Relaxed structures: P63/mmc Mg(0001) on P63/mmc NbSe2(0001)

16 cells of Mg(0001) on 13 of NbSe2(0001), with [1-210] along [7-5-20]; the film is strained by −0.5% and −0.5% in the plane and +0.4% along its normal. The learned potential PET-MAD placed the film on the substrate, for up to three pairs of terminations. DFT then relaxed up to 6 Å on each side of the interface, with the rest of the substrate held and the rest of the film rigid, and the same atoms of each slab alone.

The interface (Mg80Nb26Se52), relaxed in r2SCAN+rVV10:
158
Lattice="-3.4666 12.0086 0 -8.6665 -9.0065 0 0 0 35.84" pbc="T T F"
Se -8.675 -7.005 6.823
Se -6.942 -4.002 6.823
Se -8.675 -1 6.823
Se -5.209 -1 6.823
Se -1.742 -1 6.823
Se -10.409 2.002 6.823
Se -6.942 2.002 6.823
Se -3.475 2.002 6.823
Se -8.675 5.004 6.823
Se -5.209 5.004 6.823
Se -1.742 5.004 6.823
Se -6.942 8.006 6.823
Se -3.475 8.006 6.823
Nb -6.939 -6.002 8.491
Nb -8.672 -3 8.491
Nb -5.206 -3 8.491
Nb -10.405 0.002 8.491
Nb -6.939 0.002 8.491
Nb -3.472 0.002 8.491
Nb -0.006 0.002 8.491
Nb -8.672 3.004 8.491
Nb -5.206 3.004 8.491
Nb -1.739 3.004 8.491
Nb -6.939 6.006 8.491
Nb -3.472 6.006 8.491
Nb -5.206 9.008 8.491
Se -8.672 -7 10.14
Se -6.939 -3.998 10.14
Se -8.672 -0.995 10.14
Se -5.206 -0.996 10.14
Se -1.739 -0.996 10.14
Se -10.406 2.007 10.14
Se -6.939 2.007 10.14
Se -3.472 2.007 10.14
Se -8.672 5.009 10.14
Se -5.206 5.009 10.14
Se -1.739 5.009 10.14
Se -6.939 8.011 10.14
Se -3.472 8.011 10.14
Se -8.661 -5.028 13.082
Se -5.177 -5.01 13.088
Se -10.418 -1.996 13.1
Se -6.938 -1.986 13.063
Se -3.441 -1.974 13.087
Se -8.69 1.018 13.106
Se -5.202 1.028 13.103
Se -1.717 1 13.114
Se -10.392 3.99 13.117
Se -6.931 4.013 13.128
Se -3.469 3.995 13.125
Se -5.181 7.014 13.119
Se -3.465 10.023 13.119
Nb -6.91 -6.006 14.736
Nb -8.664 -3.015 14.71
Nb -5.187 -2.982 14.703
Nb -6.947 0.014 14.725
Nb -3.472 0.025 14.744
Nb -10.413 -0.004 14.756
Nb -12.121 3.007 14.767
Nb -8.662 3.005 14.768
Nb -5.209 3.01 14.774
Nb -1.717 2.997 14.753
Nb -6.912 6.027 14.76
Nb -3.456 5.993 14.764
Nb -5.197 9.026 14.751
Se -6.934 -2.004 16.342
Se -8.637 -5.012 16.394
Se -5.183 -4.959 16.391
Se -10.368 -2.029 16.419
Se -3.477 -1.978 16.401
Se -8.685 0.994 16.435
Se -5.239 0.997 16.438
Se -1.734 0.994 16.459
Se -10.384 4.015 16.469
Se -6.944 4.049 16.479
Se -3.455 3.963 16.476
Se -5.15 7.033 16.463
Se -3.472 10.013 16.485
Mg -5.385 3.138 18.441
Mg -3.275 5.583 18.53
Mg -1.563 -0.571 18.632
Mg -10.612 1.699 18.605
Mg -2.392 2.513 18.608
Mg -8.53 3.923 18.642
Mg -6.445 6.153 18.563
Mg -4.207 8.467 18.639
Mg -8.085 -7.244 18.716
Mg -8.907 -4.244 18.846
Mg -3.768 -2.821 18.836
Mg -9.754 -1.27 18.827
Mg -4.555 0.15 18.795
Mg -7.559 0.911 18.78
Mg -5.927 -5.037 18.866
Mg -6.75 -2.054 18.905
Mg -5.021 4.959 21.103
Mg -1.131 1.218 21.229
Mg -4.149 1.997 21.197
Mg -7.165 2.731 21.198
Mg -10.224 3.452 21.229
Mg -2.017 4.225 21.224
Mg -8.034 5.685 21.238
Mg -2.889 7.22 21.223
Mg -5.878 7.946 21.23
Mg -3.721 10.228 21.21
Mg -7.629 -5.564 21.307
Mg -5.44 -3.29 21.334
Mg -8.506 -2.53 21.33
Mg -3.258 -1.02 21.282
Mg -6.308 -0.258 21.313
Mg -9.37 0.493 21.268
Mg -8.058 -7.308 23.833
Mg -5.892 -5.056 23.833
Mg -8.925 -4.306 23.833
Mg -3.725 -2.804 23.833
Mg -6.758 -2.054 23.833
Mg -9.792 -1.303 23.833
Mg -1.558 -0.553 23.833
Mg -4.592 0.198 23.833
Mg -7.625 0.948 23.833
Mg -10.658 1.699 23.833
Mg -2.425 2.449 23.833
Mg -5.458 3.2 23.833
Mg -8.492 3.95 23.833
Mg -3.292 5.451 23.833
Mg -6.325 6.202 23.833
Mg -4.159 8.454 23.833
Mg -7.623 -5.555 26.436
Mg -5.457 -3.304 26.436
Mg -8.49 -2.553 26.436
Mg -3.29 -1.052 26.436
Mg -6.324 -0.301 26.436
Mg -9.357 0.449 26.436
Mg -1.124 1.2 26.436
Mg -4.157 1.95 26.436
Mg -7.19 2.701 26.436
Mg -10.224 3.451 26.436
Mg -1.99 4.202 26.436
Mg -5.024 4.952 26.436
Mg -8.057 5.703 26.436
Mg -2.857 7.204 26.436
Mg -5.89 7.954 26.436
Mg -3.724 10.206 26.436
Mg -8.058 -7.306 29.06
Mg -5.891 -5.054 29.06
Mg -8.924 -4.304 29.06
Mg -3.725 -2.803 29.06
Mg -6.758 -2.052 29.06
Mg -9.791 -1.302 29.06
Mg -1.558 -0.551 29.06
Mg -4.591 0.199 29.06
Mg -7.624 0.95 29.06
Mg -10.658 1.7 29.06
Mg -2.425 2.451 29.06
Mg -5.458 3.201 29.06
Mg -8.491 3.952 29.06
Mg -3.291 5.453 29.06
Mg -6.324 6.204 29.06
Mg -4.158 8.455 29.06

The strained slab of P63/mmc Mg(0001) alone (Mg80), relaxed in r2SCAN+rVV10:
80
Lattice="-3.4666 12.0086 0 -8.6665 -9.0065 0 0 0 24" pbc="T T F"
Mg -8.059 -7.293 6.777
Mg -5.894 -5.04 6.785
Mg -8.927 -4.29 6.78
Mg -3.726 -2.788 6.78
Mg -6.76 -2.038 6.78
Mg -9.793 -1.288 6.782
Mg -1.56 -0.536 6.775
Mg -4.594 0.214 6.78
Mg -7.628 0.965 6.779
Mg -10.661 1.715 6.775
Mg -2.428 2.464 6.775
Mg -5.461 3.217 6.777
Mg -8.493 3.967 6.776
Mg -3.294 5.465 6.775
Mg -6.323 6.218 6.774
Mg -4.158 8.469 6.776
Mg -7.626 -5.542 9.401
Mg -5.459 -3.289 9.403
Mg -8.492 -2.541 9.403
Mg -3.292 -1.039 9.401
Mg -6.327 -0.288 9.402
Mg -9.36 0.462 9.401
Mg -1.126 1.212 9.4
Mg -4.16 1.963 9.402
Mg -7.192 2.714 9.401
Mg -10.225 3.464 9.4
Mg -1.992 4.214 9.4
Mg -5.026 4.965 9.404
Mg -8.059 5.717 9.401
Mg -2.859 7.216 9.402
Mg -5.892 7.967 9.4
Mg -3.726 10.219 9.399
Mg -8.06 -7.293 11.998
Mg -5.893 -5.042 11.998
Mg -8.926 -4.291 11.998
Mg -3.727 -2.79 11.998
Mg -6.76 -2.039 11.998
Mg -9.793 -1.289 11.998
Mg -1.56 -0.538 11.998
Mg -4.593 0.212 11.998
Mg -7.626 0.963 11.998
Mg -10.66 1.713 11.998
Mg -2.426 2.464 11.998
Mg -5.46 3.214 11.998
Mg -8.493 3.965 11.998
Mg -3.293 5.466 11.998
Mg -6.326 6.217 11.998
Mg -4.16 8.468 11.998
Mg -7.625 -5.541 14.601
Mg -5.458 -3.289 14.601
Mg -8.492 -2.539 14.601
Mg -3.292 -1.037 14.601
Mg -6.325 -0.287 14.601
Mg -9.358 0.464 14.601
Mg -1.125 1.214 14.601
Mg -4.158 1.965 14.601
Mg -7.192 2.715 14.601
Mg -10.225 3.466 14.601
Mg -1.992 4.216 14.601
Mg -5.025 4.967 14.601
Mg -8.058 5.717 14.601
Mg -2.858 7.218 14.601
Mg -5.891 7.969 14.601
Mg -3.725 10.221 14.601
Mg -8.059 -7.292 17.226
Mg -5.892 -5.04 17.226
Mg -8.926 -4.289 17.226
Mg -3.726 -2.788 17.226
Mg -6.759 -2.038 17.226
Mg -9.792 -1.287 17.226
Mg -1.559 -0.537 17.226
Mg -4.592 0.214 17.226
Mg -7.626 0.964 17.226
Mg -10.659 1.715 17.226
Mg -2.426 2.466 17.226
Mg -5.459 3.216 17.226
Mg -8.492 3.967 17.226
Mg -3.292 5.468 17.226
Mg -6.326 6.218 17.226
Mg -4.159 8.47 17.226
